Relaxed structures: Mo0.75W0.25S2 on PtS2

In the stack, the two sheets are strained by up to about 3% to share a cell.

The stack (Mo12Pt13S58W4), relaxed in r2SCAN+rVV10:
87
Lattice="12.7065 0 0 6.3533 11.0042 0 0 0 22.9974" pbc="T T F"
S 7.333 0.282 6.998
S 3.91 1.131 6.999
S 13.196 1.975 6.999
S 9.773 2.821 6.999
S 6.353 3.669 6.997
S 2.931 4.514 6.998
S 12.218 5.36 6.999
S 8.796 6.209 6.998
S 5.377 7.053 6.998
S 14.661 7.901 6.999
S 11.239 8.746 6.999
S 7.819 9.594 6.999
S 17.106 10.44 6.999
Pt 0 0 8.249
Pt 9.287 0.847 8.247
Pt 5.866 1.695 8.245
Pt 2.443 2.539 8.248
Pt 11.729 3.385 8.248
Pt 8.307 4.233 8.246
Pt 4.888 5.078 8.246
Pt 14.173 5.924 8.246
Pt 10.751 6.771 8.246
Pt 7.33 7.619 8.246
Pt 16.617 8.464 8.246
Pt 13.195 9.311 8.245
Pt 9.773 10.158 8.246
S 1.955 0.567 9.495
S 11.242 1.41 9.496
S 7.823 2.26 9.494
S 4.4 3.105 9.495
S 13.681 3.949 9.494
S 10.258 4.795 9.493
S 6.84 5.644 9.496
S 16.13 6.486 9.492
S 12.704 7.335 9.486
S 9.283 8.187 9.491
S 5.865 9.028 9.495
S 15.154 9.872 9.489
S 11.73 10.728 9.487
S 3.488 2.005 12.881
S 6.656 2.005 12.882
S 9.84 2.007 12.88
S 13.015 2.006 12.878
S 5.076 4.753 12.878
S 8.251 4.753 12.878
S 11.432 4.752 12.883
S 14.607 4.758 12.882
S 6.667 7.507 12.879
S 9.841 7.503 12.886
S 13.022 7.509 12.893
S 16.191 7.513 12.884
S 8.252 10.25 12.881
S 11.425 10.253 12.89
S 14.601 10.257 12.889
S 17.778 10.258 12.88
Mo 0.305 0.167 14.437
Mo 3.49 0.167 14.44
Mo 6.657 0.167 14.442
Mo 9.844 0.169 14.439
Mo 1.898 2.927 14.438
W 5.073 2.921 14.439
Mo 8.25 2.926 14.438
W 11.429 2.921 14.438
Mo 3.483 5.671 14.438
Mo 6.668 5.669 14.437
Mo 9.836 5.667 14.439
Mo 13.023 5.669 14.441
Mo 5.076 8.43 14.439
W 8.252 8.422 14.439
Mo 11.428 8.427 14.444
W 14.606 8.425 14.444
S 3.488 2.005 15.995
S 6.661 2.005 15.995
S 9.842 2.005 15.995
S 13.015 2.004 15.994
S 5.075 4.753 15.994
S 8.252 4.755 15.996
S 11.429 4.752 15.995
S 14.606 4.756 15.997
S 6.665 7.507 15.995
S 9.838 7.506 15.996
S 13.019 7.507 15.998
S 16.192 7.507 15.996
S 8.251 10.254 15.995
S 11.428 10.258 15.999
S 14.605 10.255 15.997
S 17.782 10.258 15.997
